Relaxed surfaces of BiLiF6 (R-3)

Miller indices refer to the conventional cell with roughly a = 5.1 Å, c = 27.6 Å. A slab's termination, or an adsorbate's site, needn't be the most stable one. Unless it was free, the lattice is the bulk crystal's, which may come from another functional.

A (0001) slab (4 Bi, 24 F and 4 Li atoms), relaxed in r2SCAN+rVV10:
32
Lattice="4.9916 0 0 -2.4958 4.3228 0 0 0 30.5049" pbc="T T F"
F 3.298 0.001 7.31
F 0.848 1.466 7.31
F 3.342 2.856 7.31
Bi 0 0 8.299
F -0.803 1.393 9.611
F 1.691 2.931 9.611
F -0.888 4.322 9.611
Li 2.496 1.441 10.708
Li 0 2.882 10.702
F 3.387 0.002 11.796
F 0.804 1.389 11.796
F 3.296 2.932 11.796
Bi 0 0 13.112
F -0.848 1.485 14.076
F 1.634 2.846 14.076
F -0.786 4.315 14.076
F 3.358 0.035 16.429
F 0.848 1.397 16.429
F 3.282 2.89 16.429
Bi 0 2.882 17.393
F -0.804 1.493 18.708
F 1.605 2.88 18.708
F -0.801 4.273 18.708
Li 0 0 19.802
Li 2.496 1.441 19.797
F 0.803 1.489 20.894
F -1.608 2.882 20.894
F 0.804 4.274 20.894
Bi 0 2.882 22.206
F 1.65 0.026 23.195
F 4.144 1.416 23.195
F 1.694 2.881 23.195

A (1 0 -1 10) slab (10 Bi, 60 F and 10 Li atoms), relaxed in r2SCAN+rVV10:
80
Lattice="4.9916 0 0 0 17.1403 0 0 0 31.0921" pbc="T T F"
F 4.179 0.44 7.384
F 1.697 1.839 8.003
F 4.171 3.028 8.838
Bi 0.06 1.278 8.934
F 0.947 16.623 9.302
F 1.666 4.21 9.603
F 3.426 0.62 10.058
Li 2.514 16.068 10.282
F 4.197 5.441 10.393
F 0.84 1.799 10.791
Bi 2.503 4.915 11.23
F 1.654 6.683 11.169
F 4.09 15.412 11.183
F 3.316 3.049 11.61
Li 2.508 1.229 11.757
F 4.144 7.837 11.882
F 1.591 16.577 11.903
F 0.899 4.218 12.346
Li 0.01 2.405 12.507
F 4.18 0.595 12.66
F 1.691 9.077 12.664
F 0.847 14.073 12.873
Bi 4.96 15.83 12.977
F 3.306 5.391 13.084
F 4.146 10.316 13.429
F 1.697 1.877 13.469
Bi 4.99 8.546 13.502
F 3.287 15.249 13.831
F 0.804 6.675 13.886
Li 0.006 4.83 14.033
F 4.111 3.045 14.211
F 1.647 11.489 14.15
F 3.383 7.851 14.615
F 0.841 16.528 14.591
Li 2.499 6.045 14.79
F 1.701 4.209 14.948
F 4.183 12.729 14.941
F 3.368 0.567 15.341
Bi 2.508 2.331 15.32
F 0.801 9.03 15.351
F 4.19 5.506 15.741
Bi 2.483 12.205 15.772
F 1.623 13.969 15.751
F 3.29 10.327 16.144
F 0.808 1.807 16.152
Li 2.492 8.492 16.302
F 1.609 6.685 16.477
F 4.15 15.149 16.502
F 3.344 3.047 16.942
F 0.881 11.491 16.882
Li 4.985 9.706 17.059
F 4.187 7.861 17.206
F 1.704 16.428 17.261
Bi 0.002 5.99 17.59
F 3.295 12.66 17.623
F 0.846 4.22 17.663
F 1.686 9.145 18.009
Bi 0.032 15.847 18.115
F 4.144 0.463 18.219
F 3.301 5.459 18.428
F 0.811 13.941 18.432
Li 4.981 12.132 18.585
F 4.092 10.318 18.746
F 0.848 6.699 19.21
F 3.401 15.1 19.189
Li 2.484 13.308 19.335
F 1.675 11.487 19.482
F 3.337 7.853 19.923
Bi 2.489 9.621 19.863
F 0.901 16.265 19.909
F 4.152 12.737 20.301
F 0.794 9.096 20.699
Li 2.477 15.608 20.81
F 1.565 13.917 21.034
F 3.326 10.326 21.489
F 4.045 15.053 21.79
Bi 4.931 13.258 22.158
F 0.821 11.508 22.254
F 3.295 12.697 23.089
F 0.813 14.097 23.708

A (01-18) slab (8 Bi, 48 F and 8 Li atoms), relaxed in r2SCAN+rVV10:
64
Lattice="4.9916 0 0 0 14.8001 0 0 0 29.688" pbc="T T F"
F 0.827 1.889 7.358
F 3.309 0.556 8.108
Bi 4.943 1.209 8.982
F 0.832 14.258 9.061
F 4.056 3.032 9.168
F 3.333 13.153 9.935
F 1.576 1.976 10.036
Li 2.49 3.685 10.091
F 0.802 12.006 10.844
F 4.161 0.875 10.879
F 0.913 4.418 10.922
Bi 2.496 12.616 11.625
F 3.339 10.848 11.738
Li 2.492 1.542 11.785
F 3.414 3.341 11.752
F 1.683 14.51 11.815
F 4.179 5.936 12.462
Li 4.991 0.444 12.646
F 0.819 2.259 12.627
F 0.841 9.75 12.567
Bi 0.044 4.189 12.75
F 4.1 13.421 12.663
F 3.306 1.067 13.542
F 1.726 4.832 13.538
F 3.288 8.619 13.489
F 1.69 12.328 13.514
Bi 4.987 9.226 14.257
F 4.147 3.666 14.42
F 0.841 7.459 14.391
F 4.189 11.134 14.437
Li 0 12.978 14.407
F 0.896 14.783 14.401
F 1.655 2.569 15.297
F 3.341 6.362 15.268
F 1.6 10.045 15.287
Li 2.496 11.85 15.281
F 3.299 13.694 15.251
Bi 2.501 0.802 15.431
F 4.182 8.961 16.146
F 4.2 1.409 16.199
F 0.77 5.196 16.15
F 0.806 12.5 16.174
Bi 2.452 5.839 16.938
Li 2.496 9.584 17.042
F 3.388 11.407 17.025
F 1.655 0.278 17.121
F 1.677 7.769 17.061
F 3.308 4.093 17.226
F 4.073 6.687 17.936
Li 0.003 8.486 17.903
F 0.812 10.318 17.873
F 4.148 13.98 17.95
Bi 0 12.213 18.063
F 1.582 5.61 18.766
F 3.326 9.153 18.809
F 1.694 12.822 18.844
Li 0.006 6.344 19.597
F 0.92 8.052 19.652
F 4.154 11.675 19.753
F 3.432 6.996 20.52
F 1.664 10.57 20.627
Bi 2.544 8.819 20.706
F 4.179 9.472 21.58
F 1.669 8.139 22.33

A (10-17) slab (8 Bi, 48 F and 8 Li atoms), relaxed in r2SCAN+rVV10:
64
Lattice="4.9916 0 0 -2.4958 13.7076 0 0 0 30.1973" pbc="T T F"
F 4.176 0.997 7.345
F 1.691 2.278 8.184
Bi 0.057 1.568 9.012
F -1.55 13.445 9.078
F 4.167 3.31 9.205
F 3.424 0.733 10.012
Li 0.015 12.734 9.957
F 1.664 4.357 10.15
F 1.592 11.938 10.733
F 0.838 1.778 10.928
F -0.799 5.44 11.132
F -0.909 12.968 11.636
Li 2.505 1.054 11.791
F 3.312 2.878 11.938
Bi 2.499 4.782 11.873
F 1.655 6.539 12.098
F -1.652 10.338 12.18
F 4.178 0.278 12.572
Bi 2.46 12.053 12.572
Li 0.007 2.092 12.722
F 0.895 3.91 12.856
F -0.847 7.563 13
F 0.787 11.337 13.315
F 1.693 1.41 13.577
F 3.302 4.944 13.778
F 1.69 8.653 13.989
F -1.657 12.471 14.279
F 4.107 2.439 14.501
Li 0.003 4.238 14.626
Bi -0.01 7.993 14.72
F 0.798 6.08 14.777
F -0.868 9.737 14.993
F 0.868 13.514 15.204
F 1.698 3.462 15.42
Bi 2.506 1.55 15.478
Li 2.493 5.305 15.572
F 3.381 7.103 15.696
F 1.657 10.779 15.919
F 0.806 0.89 16.208
F -0.806 4.599 16.419
F 0.802 8.133 16.62
F -0.787 11.914 16.882
F 3.342 1.98 17.197
F 1.601 5.633 17.341
Li 2.489 7.451 17.475
F -1.682 9.265 17.626
Bi 2.531 11.197 17.625
F 1.652 12.913 18.018
F 0.841 3.004 18.099
Bi -0.004 4.761 18.324
F -0.816 6.664 18.259
Li -0.009 8.488 18.407
F 0.909 10.282 18.561
F 3.295 4.103 19.065
F 1.658 7.765 19.27
F -1.592 11.312 19.464
F 0.832 5.185 20.047
F -0.928 8.81 20.186
Li -0.015 10.516 20.24
F 3.32 6.232 20.992
F 1.55 9.805 21.119
Bi 2.439 7.975 21.185
F 0.804 7.265 22.014
F 3.311 8.545 22.852

A (0001) slab (6 Bi, 36 F and 6 Li atoms), relaxed in r2SCAN+rVV10 with the first 16 atoms held:
48
Lattice="4.9916 0 0 -2.4958 4.3228 0 0 0 39.7871" pbc="T T F"
F 3.342 0.016 16.512
F 0.838 1.42 16.512
F 3.307 2.887 16.512
Bi 0 2.882 17.482
F -0.796 1.505 18.791
F 1.59 2.881 18.791
F -0.794 4.259 18.791
Li 0 0 19.892
Li 2.496 1.441 19.895
F 0.794 1.504 20.996
F -1.59 2.883 20.996
F 0.796 4.258 20.996
Bi 0 2.882 22.305
F 1.658 0.021 23.275
F 4.145 1.425 23.275
F 1.685 2.877 23.275
F 3.297 0 7.385
F 0.847 1.467 7.385
F -1.649 2.855 7.385
Bi 0 0 8.373
F 1.607 0 9.686
F -0.804 1.392 9.686
F 1.692 2.931 9.686
Li 2.496 1.441 10.779
Li 0 2.882 10.779
F 3.386 0.001 11.871
F 0.803 1.39 11.871
F 3.298 2.932 11.871
Bi 0 0 13.186
F -0.85 1.482 14.152
F 1.638 2.845 14.152
F -0.787 4.319 14.152
F 0.787 1.445 25.635
F -1.638 2.918 25.635
F 0.85 4.282 25.635
Bi 2.496 1.441 26.601
F 1.692 0.051 27.916
F 4.101 1.44 27.916
F 1.694 2.831 27.916
Li 0 0 29.008
Li 0 2.882 29.008
F 3.299 0.049 30.101
F 0.888 1.441 30.101
F 3.3 2.833 30.101
Bi 2.496 1.441 31.414
F -0.801 1.441 32.402
F 1.649 2.908 32.402
F -0.847 4.296 32.402
